Relaxed structures: Pnnm NiSb2(110) on Pnma CaZrO3(001)

3 cells of NiSb2(110) on 2 of CaZrO3(001), with [1-10] along [010]; the film is strained by −0.1% and −1.8% in the plane and +0.7% along its normal. The learned potential PET-MAD placed the film on the substrate, for up to three pairs of terminations. DFT then relaxed up to 6 Å on each side of the interface, with the rest of the substrate held and the rest of the film rigid, and the same atoms of each slab alone.

The interface (28 Ca, 18 Ni, 84 O, 36 Sb and 28 Zr atoms), relaxed in r2SCAN+rVV10:
194
Lattice="0 7.9986 0 -11.5311 0 0 0 0 44.8" pbc="T T F"
O -9.502 0.068 6.971
O -3.737 0.068 6.971
O -9.501 3.935 6.973
O -3.736 3.935 6.973
O -5.988 6.001 7.162
O -0.222 6.001 7.162
Ca -8.358 6.002 7.48
Ca -2.593 6.002 7.48
Ca -8.416 2.001 7.693
Ca -2.65 2.001 7.693
O -6.036 2.001 7.76
O -0.271 2.001 7.76
Zr -11.254 4.067 7.799
Zr -5.488 4.067 7.799
Zr -11.253 7.933 7.798
Zr -5.488 7.933 7.798
O -7.439 4.366 8.901
O -1.674 4.366 8.901
O -7.438 7.634 8.902
O -1.673 7.634 8.902
O -10.501 4.343 9.604
O -4.735 4.343 9.604
O -10.501 7.654 9.603
O -4.735 7.654 9.603
O -8.932 2 9.926
O -3.167 2 9.926
Zr -8.607 0.001 10.533
Zr -2.842 0.001 10.533
Zr -8.607 3.998 10.533
Zr -2.842 3.998 10.533
Ca -6.085 5.999 10.516
Ca -0.319 5.999 10.516
Ca -11.206 2 10.691
Ca -5.441 2 10.691
O -8.41 5.999 11.146
O -2.644 5.999 11.146
O -6.944 0.486 11.688
O -1.178 0.486 11.688
O -6.945 3.514 11.688
O -1.179 3.514 11.688
O -9.799 0.454 12.253
O -4.034 0.454 12.253
O -9.799 3.545 12.253
O -4.034 3.545 12.253
O -11.292 5.999 12.752
O -5.527 5.999 12.752
Zr -5.766 0 13.349
Zr 0 0 13.349
Ca -8.346 2 13.274
Ca -2.581 2 13.274
Zr -5.766 3.999 13.349
Zr 0 3.999 13.349
Ca -8.95 5.999 13.424
Ca -3.185 5.999 13.424
O -6.004 2 13.946
O -0.239 2 13.946
O -7.497 4.454 14.445
O -1.732 4.454 14.445
O -7.497 7.544 14.445
O -1.732 7.544 14.445
O -10.38 4.454 15.039
O -4.615 4.454 15.039
O -10.38 7.544 15.039
O -4.615 7.544 15.039
O -8.887 2 15.538
O -3.122 2 15.538
Zr -8.648 0 16.135
Zr -2.883 0 16.135
Zr -8.648 3.999 16.135
Zr -2.883 3.999 16.135
Ca -6.067 5.999 16.06
Ca -0.302 5.999 16.06
Ca -11.229 2 16.21
Ca -5.464 2 16.21
O -8.409 5.999 16.732
O -2.644 5.999 16.732
O -6.916 0.454 17.231
O -1.151 0.454 17.231
O -6.916 3.545 17.231
O -1.151 3.545 17.231
O -9.799 0.454 17.825
O -4.034 0.454 17.825
O -9.799 3.545 17.825
O -4.034 3.545 17.825
O -11.292 5.999 18.324
O -5.527 5.999 18.324
Ca -8.346 2 18.846
Ca -2.581 2 18.846
Zr -5.766 0 18.921
Zr 0 0 18.921
Zr -5.766 3.999 18.921
Zr 0 3.999 18.921
Ca -8.95 5.999 18.996
Ca -3.185 5.999 18.996
O -6.004 2 19.518
O -0.239 2 19.518
O -7.497 4.454 20.017
O -1.732 4.454 20.017
O -7.497 7.544 20.017
O -1.732 7.544 20.017
O -10.366 4.432 20.617
O -4.607 4.429 20.635
O -10.344 7.539 20.583
O -4.572 7.533 20.592
O -8.862 2.02 21.092
O -3.11 2.014 21.167
Ca -6.07 5.996 21.636
Ca -0.315 6.008 21.603
Zr -8.64 0.012 21.689
Zr -2.895 0.001 21.732
Ca -11.204 2.04 21.738
Zr -8.642 3.989 21.697
Ca -5.458 2.04 21.796
Zr -2.905 4.011 21.751
O -8.423 6.01 22.222
O -2.658 6.008 22.311
O -6.75 0.283 22.572
O -0.969 0.288 22.575
O -0.989 3.788 22.625
O -6.8 3.739 22.717
O -9.735 0.597 23.363
O -3.974 0.423 23.484
O -9.678 3.64 23.521
O -3.909 3.629 23.583
O -11.107 6.036 23.992
O -5.5 5.976 23.958
Zr -11.511 0.068 24.284
Zr -0.116 4.021 24.375
Ca -8.839 5.789 24.398
Zr -5.879 7.991 24.358
Zr -5.897 3.994 24.508
Ca -3.127 5.918 24.563
O -6.064 1.979 24.717
O -0.332 2.036 24.715
Ca -8.487 2.034 24.784
Ca -2.754 1.944 24.894
O -7.767 7.672 25.189
O -1.739 7.621 25.261
O -7.592 4.26 25.542
O -1.668 4.423 25.544
Sb -8.466 7.263 27.128
Sb -4.691 7.307 27.142
Sb -0.987 7.255 27.171
Ni -8.418 4.722 27.321
Ni -0.985 4.746 27.369
Ni -10.47 0.7 27.549
Ni -4.688 4.896 27.677
Ni -6.614 0.813 27.788
Ni -2.82 0.85 27.84
Sb -4.721 2.462 27.787
Sb -8.589 2.32 28.047
Sb -0.828 2.321 27.986
Sb -10.465 4.873 28.933
Sb -6.649 4.903 29.167
Sb -2.75 4.883 29.194
Sb -10.459 7.653 29.864
Sb -6.61 7.667 29.95
Sb -2.794 7.66 29.975
Sb -8.554 2.342 30.946
Sb -0.85 2.336 30.898
Sb -4.696 2.353 30.853
Ni -10.469 3.91 31.449
Ni -6.627 3.889 31.518
Ni -2.771 3.882 31.531
Ni -8.559 7.898 31.541
Ni -0.838 7.892 31.546
Ni -4.706 7.911 31.573
Sb -8.545 5.457 32.084
Sb -4.701 5.457 32.084
Sb -0.858 5.457 32.084
Sb -10.467 0.124 33.188
Sb -6.623 0.124 33.188
Sb -2.779 0.124 33.188
Sb -10.464 2.867 33.894
Sb -6.621 2.867 33.894
Sb -2.777 2.867 33.894
Sb -8.547 5.588 34.975
Sb -4.703 5.588 34.975
Sb -0.86 5.588 34.975
Ni -10.47 7.141 35.447
Ni -6.626 7.141 35.447
Ni -2.782 7.141 35.447
Ni -8.543 3.156 35.529
Ni -4.699 3.156 35.529
Ni -0.855 3.156 35.529
Sb -8.549 0.614 36.346
Sb -4.705 0.614 36.346
Sb -0.862 0.614 36.346
Sb -10.463 3.538 37.197
Sb -6.619 3.538 37.197
Sb -2.776 3.538 37.197
Sb -10.473 6.507 37.867
Sb -6.629 6.507 37.867
Sb -2.785 6.507 37.867

The strained slab of Pnnm NiSb2(110) alone (18 Ni and 36 Sb atoms), relaxed in r2SCAN+rVV10:
54
Lattice="0 7.9986 0 -11.5311 0 0 0 0 24" pbc="T T F"
Sb -8.552 7.287 6.605
Sb -4.708 7.287 6.605
Sb -0.864 7.287 6.605
Ni -10.473 0.797 7.229
Ni -6.63 0.797 7.229
Ni -2.786 0.797 7.229
Ni -8.552 4.899 7.273
Ni -4.708 4.899 7.273
Ni -0.864 4.899 7.273
Sb -8.552 2.411 7.464
Sb -4.708 2.411 7.463
Sb -0.864 2.411 7.464
Sb -10.473 4.958 8.772
Sb -6.63 4.958 8.772
Sb -2.786 4.958 8.772
Sb -10.473 7.738 9.437
Sb -6.629 7.738 9.437
Sb -2.786 7.738 9.437
Sb -8.551 2.382 10.412
Sb -4.707 2.382 10.411
Sb -0.863 2.382 10.412
Ni -10.473 3.924 11.097
Ni -6.629 3.924 11.097
Ni -2.785 3.924 11.097
Ni -8.551 7.949 11.102
Ni -4.707 7.949 11.102
Ni -0.864 7.949 11.102
Sb -8.551 5.501 11.652
Sb -4.707 5.501 11.652
Sb -0.864 5.501 11.652
Sb -10.473 0.168 12.756
Sb -6.629 0.168 12.756
Sb -2.785 0.168 12.756
Sb -10.47 2.911 13.461
Sb -6.627 2.911 13.461
Sb -2.783 2.911 13.461
Sb -8.553 5.632 14.543
Sb -4.71 5.632 14.543
Sb -0.866 5.632 14.543
Ni -10.476 7.185 15.015
Ni -6.632 7.185 15.015
Ni -2.788 7.185 15.015
Ni -8.549 3.2 15.097
Ni -4.705 3.2 15.097
Ni -0.861 3.2 15.097
Sb -8.555 0.658 15.914
Sb -4.712 0.658 15.914
Sb -0.868 0.658 15.914
Sb -10.469 3.582 16.765
Sb -6.626 3.582 16.765
Sb -2.782 3.582 16.765
Sb -10.479 6.551 17.434
Sb -6.635 6.551 17.434
Sb -2.792 6.551 17.434

The interface (28 Ca, 18 Ni, 84 O, 36 Sb and 28 Zr atoms), relaxed in r2SCAN+rVV10:
194
Lattice="0 7.9986 0 -11.5311 0 0 0 0 44.8" pbc="T T F"
O -9.502 0.068 6.781
O -3.737 0.068 6.781
O -9.501 3.935 6.783
O -3.736 3.935 6.783
O -5.988 6.001 6.971
O -0.222 6.001 6.971
Ca -8.358 6.002 7.289
Ca -2.593 6.002 7.289
Ca -8.416 2.001 7.503
Ca -2.65 2.001 7.503
O -6.036 2.001 7.569
O -0.271 2.001 7.569
Zr -11.254 4.067 7.609
Zr -5.488 4.067 7.609
Zr -11.253 7.933 7.608
Zr -5.488 7.933 7.608
O -7.439 4.366 8.711
O -1.674 4.366 8.711
O -7.438 7.634 8.712
O -1.673 7.634 8.712
O -10.501 4.343 9.414
O -4.735 4.343 9.414
O -10.501 7.654 9.413
O -4.735 7.654 9.413
O -8.932 2 9.736
O -3.167 2 9.736
Zr -8.607 0.001 10.342
Zr -2.842 0.001 10.342
Zr -8.607 3.998 10.343
Zr -2.842 3.998 10.343
Ca -6.085 5.999 10.326
Ca -0.319 5.999 10.326
Ca -11.206 2 10.5
Ca -5.441 2 10.5
O -8.41 5.999 10.955
O -2.644 5.999 10.955
O -6.944 0.486 11.498
O -1.178 0.486 11.498
O -6.945 3.514 11.498
O -1.179 3.514 11.498
O -9.799 0.454 12.062
O -4.034 0.454 12.062
O -9.799 3.545 12.062
O -4.034 3.545 12.062
O -11.292 5.999 12.561
O -5.527 5.999 12.561
Ca -8.346 2 13.084
Ca -2.581 2 13.084
Zr -5.766 0 13.159
Zr 0 0 13.159
Zr -5.766 3.999 13.159
Zr 0 3.999 13.159
Ca -8.95 5.999 13.234
Ca -3.185 5.999 13.234
O -6.004 2 13.756
O -0.239 2 13.756
O -7.497 4.454 14.255
O -1.732 4.454 14.255
O -7.497 7.544 14.255
O -1.732 7.544 14.255
O -10.38 4.454 14.848
O -4.615 4.454 14.848
O -10.38 7.544 14.848
O -4.615 7.544 14.848
O -8.887 2 15.347
O -3.122 2 15.347
Zr -8.648 0 15.945
Zr -2.883 0 15.945
Zr -8.648 3.999 15.945
Zr -2.883 3.999 15.945
Ca -6.067 5.999 15.87
Ca -0.302 5.999 15.87
Ca -11.229 2 16.02
Ca -5.464 2 16.02
O -8.409 5.999 16.542
O -2.644 5.999 16.542
O -6.916 0.454 17.041
O -1.151 0.454 17.041
O -6.916 3.545 17.041
O -1.151 3.545 17.041
O -9.799 0.454 17.634
O -4.034 0.454 17.634
O -9.799 3.545 17.634
O -4.034 3.545 17.634
O -11.292 5.999 18.133
O -5.527 5.999 18.133
Zr -5.766 0 18.731
Zr 0 0 18.731
Ca -8.346 2 18.656
Ca -2.581 2 18.656
Zr -5.766 3.999 18.731
Zr 0 3.999 18.731
Ca -8.95 5.999 18.806
Ca -3.185 5.999 18.806
O -6.004 2 19.328
O -0.239 2 19.328
O -7.497 4.454 19.827
O -1.732 4.454 19.827
O -7.497 7.544 19.827
O -1.732 7.544 19.827
O -4.581 4.44 20.405
O -10.337 4.504 20.388
O -4.591 7.518 20.413
O -10.362 7.578 20.426
O -8.882 2.005 20.949
O -3.118 1.972 20.929
Ca -0.284 6.002 21.45
Zr -8.612 0.005 21.546
Ca -11.196 1.875 21.536
Ca -5.433 2.044 21.539
Zr -8.692 4.001 21.534
Zr -2.856 3.972 21.524
Ca -6.052 5.992 21.453
Zr -2.924 7.991 21.544
O -8.376 6.011 22.126
O -2.606 5.971 22.098
O -0.95 3.6 22.329
O -6.728 0.368 22.406
O -6.821 3.65 22.497
O -1.097 0.355 22.598
O -9.866 0.358 23.198
O -4.099 3.553 23.153
O -3.935 0.281 23.321
O -9.728 3.677 23.279
O -11.356 6.005 23.884
O -5.528 5.978 23.906
Zr -5.882 3.94 24.181
Zr -0.236 3.913 24.169
Zr -6.004 0.027 24.266
Zr -0.146 0.054 24.282
Ca -8.966 5.976 24.325
Ca -3.118 6.083 24.289
Ca -8.927 1.921 24.696
O -11.327 1.996 24.811
O -5.618 1.999 24.802
Ca -3.216 2.013 24.763
O -2.025 4.05 24.9
O -7.793 7.841 24.936
O -7.693 4.133 25.273
O -1.867 7.835 25.496
Sb -4.018 4.833 27.001
Sb -11.46 5.022 27.03
Sb -7.735 4.105 27.336
Sb -5.522 7.548 27.46
Sb -9.817 7.696 27.504
Sb -1.945 7.726 27.587
Ni -3.829 1.17 28.43
Ni -7.818 1.614 28.399
Ni -0.093 1.207 28.464
Ni -1.972 5.336 28.465
Ni -9.624 5.333 28.624
Ni -5.829 5.26 28.627
Sb -1.97 2.842 28.793
Sb -5.643 2.763 29.003
Sb -9.891 2.866 29.041
Sb -3.875 5.576 30.181
Sb -0.073 5.59 30.184
Sb -7.721 5.659 30.224
Sb -7.744 0.432 30.7
Sb -3.879 0.335 30.786
Sb -0.065 0.346 30.791
Sb -1.977 2.991 31.831
Sb -9.659 2.983 31.945
Sb -5.819 2.978 31.928
Ni -9.662 0.54 32.468
Ni -5.818 0.54 32.468
Ni -1.974 0.54 32.468
Ni -7.741 4.54 32.468
Ni -3.897 4.54 32.468
Ni -0.053 4.54 32.468
Sb -9.662 6.098 33.132
Sb -5.818 6.098 33.132
Sb -1.974 6.098 33.132
Sb -7.741 0.743 34.14
Sb -3.897 0.743 34.14
Sb -0.053 0.743 34.14
Sb -7.737 3.494 34.774
Sb -3.893 3.494 34.774
Sb -0.05 3.494 34.774
Sb -9.662 6.134 36.052
Sb -5.818 6.134 36.052
Sb -1.975 6.134 36.052
Ni -9.66 3.657 36.378
Ni -5.816 3.657 36.378
Ni -1.973 3.657 36.378
Ni -7.74 7.722 36.365
Ni -3.897 7.722 36.365
Ni -0.053 7.722 36.365
Sb -9.662 1.234 37.286
Sb -5.818 1.234 37.286
Sb -1.974 1.234 37.286
Sb -7.74 3.528 38.049
Sb -3.897 3.528 38.049
Sb -0.053 3.528 38.049

The strained slab of Pnnm NiSb2(110) alone (18 Ni and 36 Sb atoms), relaxed in r2SCAN+rVV10:
54
Lattice="0 7.9986 0 -11.5311 0 0 0 0 25.6" pbc="T T F"
Sb -3.947 5.542 7.247
Sb -0.097 5.541 7.247
Sb -7.787 4.187 7.513
Sb -2.021 7.836 7.924
Sb -9.718 7.882 8.164
Sb -5.856 7.882 8.165
Ni -7.787 1.585 8.81
Ni -3.907 1.344 8.898
Ni -0.136 1.344 8.898
Ni -9.7 5.429 8.914
Ni -5.875 5.429 8.915
Ni -2.022 5.432 8.919
Sb -2.022 2.979 9.221
Sb -9.871 2.989 9.322
Sb -5.703 2.989 9.322
Sb -3.949 5.565 10.536
Sb -0.095 5.565 10.536
Sb -7.787 5.665 10.528
Sb -3.942 0.332 11.127
Sb -0.1 0.333 11.127
Sb -7.786 0.444 11.088
Sb -9.708 2.976 12.235
Sb -5.865 2.976 12.235
Sb -2.021 2.978 12.179
Ni -9.708 0.529 12.814
Ni -5.864 0.529 12.814
Ni -2.021 0.529 12.814
Ni -7.787 4.528 12.814
Ni -3.943 4.528 12.814
Ni -0.1 4.528 12.814
Sb -9.708 6.087 13.477
Sb -5.864 6.087 13.477
Sb -2.021 6.087 13.477
Sb -7.787 0.732 14.486
Sb -3.943 0.732 14.486
Sb -0.1 0.732 14.486
Sb -7.783 3.482 15.12
Sb -3.94 3.482 15.12
Sb -0.096 3.482 15.12
Sb -9.709 6.122 16.398
Sb -5.865 6.122 16.398
Sb -2.021 6.122 16.398
Ni -9.707 3.645 16.724
Ni -5.863 3.645 16.724
Ni -2.019 3.645 16.724
Ni -7.787 7.71 16.71
Ni -3.943 7.71 16.71
Ni -0.1 7.71 16.71
Sb -9.708 1.222 17.632
Sb -5.864 1.222 17.632
Sb -2.021 1.222 17.632
Sb -7.787 3.516 18.395
Sb -3.943 3.516 18.395
Sb -0.099 3.516 18.395

The interface (28 Ca, 18 Ni, 84 O, 36 Sb and 28 Zr atoms), relaxed in r2SCAN+rVV10:
194
Lattice="0 7.9986 0 -11.5311 0 0 0 0 44.8" pbc="T T F"
O -9.502 0.068 6.947
O -3.737 0.068 6.947
O -9.501 3.935 6.949
O -3.736 3.935 6.949
O -5.988 6.001 7.138
O -0.222 6.001 7.138
Ca -8.358 6.002 7.456
Ca -2.593 6.002 7.456
Ca -8.416 2.001 7.669
O -6.036 2.001 7.736
Ca -2.65 2.001 7.669
O -0.271 2.001 7.736
Zr -11.254 4.067 7.775
Zr -5.488 4.067 7.775
Zr -11.253 7.933 7.775
Zr -5.488 7.933 7.775
O -7.439 4.366 8.877
O -1.674 4.366 8.877
O -7.438 7.634 8.878
O -1.673 7.634 8.878
O -10.501 4.343 9.581
O -4.735 4.343 9.581
O -10.501 7.654 9.579
O -4.735 7.654 9.579
O -8.932 2 9.902
O -3.167 2 9.902
Zr -8.607 0.001 10.509
Zr -2.842 0.001 10.509
Zr -8.607 3.998 10.509
Zr -2.842 3.998 10.509
Ca -6.085 5.999 10.492
Ca -0.319 5.999 10.492
Ca -11.206 2 10.667
Ca -5.441 2 10.667
O -8.41 5.999 11.122
O -2.644 5.999 11.122
O -6.944 0.486 11.664
O -1.178 0.486 11.664
O -6.945 3.514 11.665
O -1.179 3.514 11.665
O -9.799 0.454 12.229
O -4.034 0.454 12.229
O -9.799 3.545 12.229
O -4.034 3.545 12.229
O -11.292 5.999 12.728
O -5.527 5.999 12.728
Zr -5.766 0 13.325
Zr 0 0 13.325
Ca -8.346 2 13.25
Ca -2.581 2 13.25
Zr -5.766 3.999 13.325
Zr 0 3.999 13.325
Ca -8.95 5.999 13.4
Ca -3.185 5.999 13.4
O -6.004 2 13.922
O -0.239 2 13.922
O -7.497 4.454 14.421
O -1.732 4.454 14.421
O -7.497 7.544 14.421
O -1.732 7.544 14.421
O -10.38 4.454 15.015
O -4.615 4.454 15.015
O -10.38 7.544 15.015
O -4.615 7.544 15.015
O -8.887 2 15.514
O -3.122 2 15.514
Ca -6.067 5.999 16.036
Ca -0.302 5.999 16.036
Zr -8.648 0 16.111
Zr -2.883 0 16.111
Zr -8.648 3.999 16.111
Zr -2.883 3.999 16.111
Ca -11.229 2 16.186
Ca -5.464 2 16.186
O -8.409 5.999 16.709
O -2.644 5.999 16.709
O -6.916 0.454 17.207
O -1.151 0.454 17.207
O -6.916 3.545 17.207
O -1.151 3.545 17.207
O -9.799 0.454 17.801
O -4.034 0.454 17.801
O -9.799 3.545 17.801
O -4.034 3.545 17.801
O -11.292 5.999 18.3
O -5.527 5.999 18.3
Ca -8.346 2 18.822
Ca -2.581 2 18.822
Zr -5.766 0 18.897
Zr 0 0 18.897
Zr -5.766 3.999 18.897
Zr 0 3.999 18.897
Ca -8.95 5.999 18.972
Ca -3.185 5.999 18.972
O -6.004 2 19.494
O -0.239 2 19.494
O -7.497 4.454 19.994
O -1.732 4.454 19.994
O -7.497 7.544 19.994
O -1.732 7.544 19.994
O -10.34 4.472 20.565
O -4.584 4.463 20.57
O -10.354 7.537 20.589
O -4.598 7.548 20.587
O -8.888 1.99 21.127
O -3.109 1.988 21.091
Ca -6.038 5.992 21.61
Ca -0.303 5.992 21.621
Zr -2.883 0.001 21.705
Ca -11.207 1.995 21.699
Ca -5.417 1.981 21.713
Zr -8.664 3.995 21.697
Zr -2.873 3.984 21.691
Zr -8.671 7.989 21.708
O -8.331 5.995 22.279
O -2.643 5.99 22.291
O -0.973 3.67 22.515
O -0.992 0.341 22.576
O -6.816 0.373 22.711
O -6.804 3.612 22.668
O -4.094 3.539 23.328
O -4.076 0.365 23.387
O -9.732 3.723 23.425
O -9.701 0.253 23.48
O -11.354 6.009 24.083
O -5.519 5.987 24.158
Zr -5.912 0.053 24.405
Zr -0.247 0.054 24.406
Zr -5.855 3.909 24.36
Zr -0.261 3.947 24.375
Ca -9.012 5.985 24.427
Ca -3.089 6.017 24.533
Ca -8.983 2.025 24.85
O -11.329 2.004 24.856
O -5.606 1.976 25.029
Ca -3.15 1.98 24.965
O -2.029 4.052 25.123
O -1.998 7.914 25.212
O -7.706 4.088 25.405
O -7.649 7.808 25.57
Sb -4.398 4.631 27.178
Sb -10.935 4.746 27.23
Sb -7.473 4.798 27.315
Sb -3.914 7.539 27.664
Sb -11.489 7.553 27.691
Sb -7.69 7.725 27.724
Sb -9.571 2.095 28.549
Sb -1.925 2.141 28.552
Sb -5.793 2.105 28.768
Ni -1.939 7.635 29.348
Ni -11.526 3.641 29.412
Ni -3.856 3.666 29.432
Ni -7.686 3.639 29.497
Ni -9.639 7.665 29.453
Ni -5.743 7.664 29.455
Sb -1.915 5.186 29.922
Sb -9.6 5.211 29.964
Sb -5.755 5.231 30.025
Sb -0.051 7.845 31.075
Sb -7.703 7.879 31.09
Sb -3.801 7.851 31.075
Sb -11.528 2.611 31.669
Sb -7.689 2.617 31.735
Sb -3.844 2.612 31.678
Sb -9.613 5.278 32.837
Sb -5.769 5.278 32.837
Sb -1.925 5.278 32.837
Ni -9.613 2.829 33.388
Ni -5.769 2.829 33.388
Ni -1.925 2.829 33.388
Ni -7.691 6.847 33.422
Ni -3.848 6.847 33.422
Ni -0.004 6.847 33.422
Sb -9.613 0.404 34.121
Sb -5.769 0.404 34.121
Sb -1.925 0.404 34.121
Sb -7.69 3.065 35.059
Sb -3.846 3.065 35.059
Sb -0.002 3.065 35.059
Sb -7.689 5.818 35.74
Sb -3.846 5.818 35.74
Sb -0.002 5.818 35.74
Sb -9.615 0.446 37.027
Sb -5.771 0.446 37.027
Sb -1.928 0.446 37.027
Ni -9.612 5.948 37.223
Ni -5.769 5.948 37.223
Ni -1.925 5.948 37.223
Ni -7.693 2.072 37.303
Ni -3.849 2.072 37.303
Ni -0.006 2.072 37.303
Sb -9.614 3.581 37.936
Sb -5.771 3.581 37.936
Sb -1.927 3.581 37.936

The strained slab of Pnnm NiSb2(110) alone (18 Ni and 36 Sb atoms), relaxed in r2SCAN+rVV10:
54
Lattice="0 7.9986 0 -11.5311 0 0 0 0 25.6" pbc="T T F"
Sb -0.038 3.153 7.278
Sb -7.285 4.602 7.428
Sb -4.319 4.603 7.429
Sb -7.673 7.474 8.099
Sb -3.932 7.474 8.099
Sb -0.037 6.313 8.455
Sb -5.802 2.01 9.022
Sb -9.685 2.046 9.099
Sb -1.92 2.047 9.101
Ni -7.718 3.587 9.739
Ni -3.887 3.587 9.739
Ni -0.037 3.802 9.816
Ni -9.641 7.592 9.798
Ni -1.964 7.593 9.798
Ni -5.802 7.616 9.877
Sb -5.803 5.151 10.264
Sb -9.513 5.186 10.369
Sb -2.092 5.186 10.369
Sb -7.725 7.86 11.482
Sb -3.879 7.86 11.482
Sb -0.037 7.886 11.458
Sb -0.036 2.66 12.047
Sb -7.715 2.625 12.072
Sb -3.889 2.625 12.072
Sb -9.646 5.294 13.214
Sb -5.802 5.294 13.214
Sb -1.958 5.294 13.214
Ni -9.646 2.845 13.766
Ni -5.802 2.845 13.766
Ni -1.958 2.845 13.766
Ni -7.724 6.863 13.8
Ni -3.88 6.863 13.8
Ni -0.037 6.863 13.8
Sb -9.646 0.419 14.498
Sb -5.802 0.419 14.498
Sb -1.958 0.419 14.498
Sb -7.723 3.081 15.436
Sb -3.879 3.081 15.436
Sb -0.035 3.081 15.436
Sb -7.722 5.833 16.117
Sb -3.879 5.833 16.117
Sb -0.035 5.833 16.117
Sb -9.648 0.461 17.405
Sb -5.804 0.461 17.405
Sb -1.96 0.461 17.405
Ni -9.645 5.964 17.6
Ni -5.801 5.964 17.6
Ni -1.958 5.964 17.6
Ni -7.726 2.087 17.68
Ni -3.882 2.087 17.68
Ni -0.038 2.087 17.68
Sb -9.647 3.596 18.313
Sb -5.804 3.596 18.313
Sb -1.96 3.596 18.313
